Relaxed point defects in HfMnSi (Pnma)

Each is one defect in a periodic cell, named by the atoms that it adds and removes. Nearby atoms may have rearranged, and its site needn't be the most stable one. Unless it was free, the lattice is the bulk crystal's, which may come from another functional.

One interstitial O atom (Hf8Mn8OSi8, net moment 0.1 μB), relaxed in r2SCAN with the lattice free:
25
Lattice="13.0188 -0.0001 0.0365 19.5282 3.8148 0.0548 19.5496 0 7.7841" pbc="T T T"
Mn 13.979 0.943 0.492
Mn 7.469 0.959 0.473
Si 11.551 0.895 0.932
Si 18.06 1.007 0.951
Hf 22.582 2.858 1.343
Hf 29.125 2.858 1.407
Hf 25.888 2.858 2.575
Hf 32.404 2.858 2.589
Si 21.278 0.929 2.917
Si 14.769 0.973 2.899
O 23.83 2.858 2.986
Mn 23.739 0.926 3.477
Mn 17.229 0.976 3.459
Mn 28.383 2.858 4.395
Mn 34.836 2.858 4.45
Si 30.82 2.858 4.955
Si 37.371 2.858 5.176
Hf 19.707 0.946 5.269
Hf 26.216 0.956 5.288
Hf 29.461 0.947 6.437
Hf 22.951 0.955 6.419
Si 34.031 2.858 6.846
Si 40.56 2.858 6.802
Mn 38.195 2.858 7.402
Mn 44.613 2.858 7.391
